Relaxed structures: HfTe4

In HfTe4, a fraction x of the Te atoms was replaced by Se. Every composition used one cell of 10 atoms with 8 of these sites, and the atoms and the lattice relaxed.

HfTe4 (P4/mcc), relaxed in PBEsol (our DFT code):
{"group": "P4/mcc", "cell": {"a": 6.497, "c": 7.109}, "sites": [["Hf", "2a", 0, 0, 0.25], ["Te", "8m", 0.1442, 0.3324, 0]]}

HfTe4 (P4/mcc), relaxed in r2SCAN+SOC (our DFT code):
{"group": "P4/mcc", "cell": {"a": 6.649, "c": 7.322}, "sites": [["Hf", "2a", 0, 0, 0.25], ["Te", "8m", 0.1353, 0.328, 0]]}

HfTe4 (P4/mcc), relaxed in r2SCAN-L (VASP):
{"group": "P4/mcc", "cell": {"a": 6.642, "c": 7.316}, "sites": [["Hf", "2a", 0, 0, 0.25], ["Te", "8m", 0.1358, 0.3286, 0]]}

HfTe4 (P4/mcc), relaxed in HSE06 (our DFT code):
{"group": "P4/mcc", "cell": {"a": 6.596, "c": 7.306}, "sites": [["Hf", "2a", 0, 0, 0.25], ["Te", "8m", 0.1357, 0.3306, 0]]}

HfTe4 (P4/mcc), relaxed in HISS (our DFT code):
{"group": "P4/mcc", "cell": {"a": 6.577, "c": 7.292}, "sites": [["Hf", "2a", 0, 0, 0.25], ["Te", "8m", 0.135, 0.3323, 0]]}

HfTe4 (P4/mcc), relaxed in optB88-vdW (CP2K):
{"group": "P4/mcc", "cell": {"a": 6.701, "c": 7.332}, "sites": [["Hf", "2a", 0, 0, 0.25], ["Te", "8m", 0.1411, 0.3277, 0]]}

HfTe3Se (Ama2), relaxed in PBEsol (our DFT code):
{"group": "Ama2", "cell": {"a": 7.058, "b": 9.185, "c": 8.792}, "sites": [["Hf", "4a", 0, 0, 0.0037], ["Se", "4b", 0.25, 0.2874, 0.595], ["Te", "4b", 0.25, 0.1049, 0.247], ["Te", "4b", 0.25, 0.2408, 0.9015], ["Te", "4b", 0.25, 0.4141, 0.2528]]}

HfTe3Se (Ama2), relaxed in r2SCAN+SOC (our DFT code):
{"group": "Ama2", "cell": {"a": 7.227, "b": 9.406, "c": 8.976}, "sites": [["Hf", "4a", 0, 0, 0.0046], ["Se", "4b", 0.25, 0.2943, 0.5976], ["Te", "4b", 0.25, 0.111, 0.2397], ["Te", "4b", 0.25, 0.2366, 0.8994], ["Te", "4b", 0.25, 0.4153, 0.2588]]}

HfTe3Se (Ama2), relaxed in HSE06 (our DFT code):
{"group": "Ama2", "cell": {"a": 7.218, "b": 9.332, "c": 8.917}, "sites": [["Hf", "4a", 0, 0, 0.0046], ["Se", "4b", 0.25, 0.2918, 0.5993], ["Te", "4b", 0.25, 0.1117, 0.2404], ["Te", "4b", 0.25, 0.2387, 0.8974], ["Te", "4b", 0.25, 0.4142, 0.2583]]}

Hf2Te3Se5 (Pm), relaxed in PBEsol (our DFT code):
{"group": "Pm", "cell": {"a": 6.052, "b": 6.954, "c": 6.235, "beta": 91.12}, "sites": [["Hf", "2c", 0.9989, 0.247, 0.997], ["Se", "1a", 0.1313, 0, 0.3162], ["Se", "1a", 0.3183, 0, 0.8572], ["Se", "1a", 0.6632, 0, 0.1007], ["Se", "1b", 0.1483, 0.5, 0.6924], ["Se", "1b", 0.6751, 0.5, 0.8807], ["Te", "1a", 0.8514, 0, 0.6373], ["Te", "1b", 0.3474, 0.5, 0.1641], ["Te", "1b", 0.8671, 0.5, 0.3574]]}

Hf2Te3Se5 (Pm), relaxed in r2SCAN+SOC (our DFT code):
{"group": "Pm", "cell": {"a": 6.157, "b": 7.088, "c": 6.373, "beta": 91.29}, "sites": [["Hf", "2c", 0.998, 0.2475, 0.9971], ["Se", "1a", 0.1258, 0, 0.3117], ["Se", "1a", 0.3122, 0, 0.8582], ["Se", "1a", 0.6645, 0, 0.0881], ["Se", "1b", 0.1424, 0.5, 0.6977], ["Se", "1b", 0.6781, 0.5, 0.8938], ["Te", "1a", 0.8606, 0, 0.6368], ["Te", "1b", 0.3428, 0.5, 0.1607], ["Te", "1b", 0.8777, 0.5, 0.3588]]}

Hf2Te3Se5 (Pm), relaxed in r2SCAN-L (VASP):
{"group": "Pm", "cell": {"a": 6.161, "b": 7.072, "c": 6.369, "beta": 91.19}, "sites": [["Hf", "2c", 0.9982, 0.2475, 0.9971], ["Se", "1a", 0.127, 0, 0.3127], ["Se", "1a", 0.3128, 0, 0.8581], ["Se", "1a", 0.6653, 0, 0.0917], ["Se", "1b", 0.1428, 0.5, 0.6962], ["Se", "1b", 0.6777, 0.5, 0.8913], ["Te", "1a", 0.859, 0, 0.6374], ["Te", "1b", 0.3432, 0.5, 0.1604], ["Te", "1b", 0.8758, 0.5, 0.3581]]}

Hf2Te3Se5 (Pm), relaxed in HSE06 (our DFT code):
{"group": "Pm", "cell": {"a": 6.121, "b": 7.076, "c": 6.322, "beta": 91.21}, "sites": [["Hf", "2c", 0.9985, 0.2476, 0.9964], ["Se", "1a", 0.1242, 0, 0.3142], ["Se", "1a", 0.3205, 0, 0.8614], ["Se", "1a", 0.6605, 0, 0.0924], ["Se", "1b", 0.1419, 0.5, 0.6932], ["Se", "1b", 0.6758, 0.5, 0.8913], ["Te", "1a", 0.8591, 0, 0.6361], ["Te", "1b", 0.3453, 0.5, 0.1591], ["Te", "1b", 0.8758, 0.5, 0.3595]]}

Hf2Te3Se5 (Pm), relaxed in HISS (our DFT code):
{"group": "Pm", "cell": {"a": 6.097, "b": 7.051, "c": 6.301, "beta": 91.15}, "sites": [["Hf", "2c", 0.9988, 0.2476, 0.9958], ["Se", "1a", 0.1233, 0, 0.3158], ["Se", "1a", 0.3249, 0, 0.8629], ["Se", "1a", 0.6579, 0, 0.0935], ["Se", "1b", 0.1412, 0.5, 0.6904], ["Se", "1b", 0.6744, 0.5, 0.8921], ["Te", "1a", 0.8585, 0, 0.6344], ["Te", "1b", 0.3464, 0.5, 0.1582], ["Te", "1b", 0.8759, 0.5, 0.3612]]}

Hf2Te3Se5 (Pm), relaxed in optB88-vdW (CP2K):
{"group": "Pm", "cell": {"a": 6.203, "b": 7.096, "c": 6.412, "beta": 91.17}, "sites": [["Hf", "2c", 0.998, 0.2471, 0.9975], ["Se", "1a", 0.1314, 0, 0.3112], ["Se", "1a", 0.3109, 0, 0.8552], ["Se", "1a", 0.6667, 0, 0.0959], ["Se", "1b", 0.1473, 0.5, 0.6987], ["Se", "1b", 0.6796, 0.5, 0.8852], ["Te", "1a", 0.8533, 0, 0.6371], ["Te", "1b", 0.3443, 0.5, 0.1636], ["Te", "1b", 0.8706, 0.5, 0.3583]]}

Hf2TeSe7 (Pm), relaxed in PBEsol (our DFT code):
{"group": "Pm", "cell": {"a": 5.883, "b": 6.852, "c": 6.078, "beta": 91.41}, "sites": [["Hf", "2c", 0.0033, 0.2477, 0.0069], ["Se", "1a", 0.1325, 0, 0.674], ["Se", "1a", 0.3443, 0, 0.1372], ["Se", "1a", 0.6631, 0, 0.8778], ["Se", "1a", 0.8787, 0, 0.341], ["Se", "1b", 0.1439, 0.5, 0.3318], ["Se", "1b", 0.3252, 0.5, 0.8603], ["Se", "1b", 0.6641, 0.5, 0.121], ["Te", "1b", 0.8417, 0.5, 0.6432]]}

Hf2TeSe7 (Pm), relaxed in r2SCAN+SOC (our DFT code):
{"group": "Pm", "cell": {"a": 5.977, "b": 6.966, "c": 6.189, "beta": 91.46}, "sites": [["Hf", "2c", 0.0032, 0.2481, 0.0077], ["Se", "1a", 0.1274, 0, 0.6752], ["Se", "1a", 0.343, 0, 0.1314], ["Se", "1a", 0.6655, 0, 0.8845], ["Se", "1a", 0.8855, 0, 0.3413], ["Se", "1b", 0.1363, 0.5, 0.3293], ["Se", "1b", 0.3215, 0.5, 0.8655], ["Se", "1b", 0.6647, 0.5, 0.1123], ["Te", "1b", 0.8496, 0.5, 0.645]]}

Hf2TeSe7 (Pm), relaxed in HSE06 (our DFT code):
{"group": "Pm", "cell": {"a": 5.949, "b": 6.96, "c": 6.148, "beta": 91.42}, "sites": [["Hf", "2c", 0.0033, 0.2481, 0.0071], ["Se", "1a", 0.1272, 0, 0.6721], ["Se", "1a", 0.3457, 0, 0.131], ["Se", "1a", 0.6627, 0, 0.8834], ["Se", "1a", 0.8847, 0, 0.3434], ["Se", "1b", 0.1357, 0.5, 0.331], ["Se", "1b", 0.3265, 0.5, 0.8666], ["Se", "1b", 0.6617, 0.5, 0.1141], ["Te", "1b", 0.849, 0.5, 0.6442]]}

HfSe4 (P4/mcc), relaxed in PBEsol (our DFT code):
{"group": "P4/mcc", "cell": {"a": 5.904, "c": 6.807}, "sites": [["Hf", "2a", 0, 0, 0.25], ["Se", "8m", 0.1329, 0.3385, 0]]}

HfSe4 (P4/mcc), relaxed in r2SCAN+SOC (our DFT code):
{"group": "P4/mcc", "cell": {"a": 5.998, "c": 6.912}, "sites": [["Hf", "2a", 0, 0, 0.25], ["Se", "8m", 0.1265, 0.3374, 0]]}

HfSe4 (P4/mcc), relaxed in r2SCAN-L (VASP):
{"group": "P4/mcc", "cell": {"a": 6.005, "c": 6.893}, "sites": [["Hf", "2a", 0, 0, 0.25], ["Se", "8m", 0.1284, 0.3372, 0]]}

HfSe4 (P4/mcc), relaxed in HSE06 (our DFT code):
{"group": "P4/mcc", "cell": {"a": 5.968, "c": 6.908}, "sites": [["Hf", "2a", 0, 0, 0.25], ["Se", "8m", 0.1269, 0.3398, 0]]}

HfSe4 (P4/mcc), relaxed in HISS (our DFT code):
{"group": "P4/mcc", "cell": {"a": 5.942, "c": 6.875}, "sites": [["Hf", "2a", 0, 0, 0.25], ["Se", "8m", 0.1269, 0.3423, 0]]}

HfSe4 (P4/mcc), relaxed in optB88-vdW (CP2K):
{"group": "P4/mcc", "cell": {"a": 6.033, "c": 6.925}, "sites": [["Hf", "2a", 0, 0, 0.25], ["Se", "8m", 0.1324, 0.3359, 0]]}
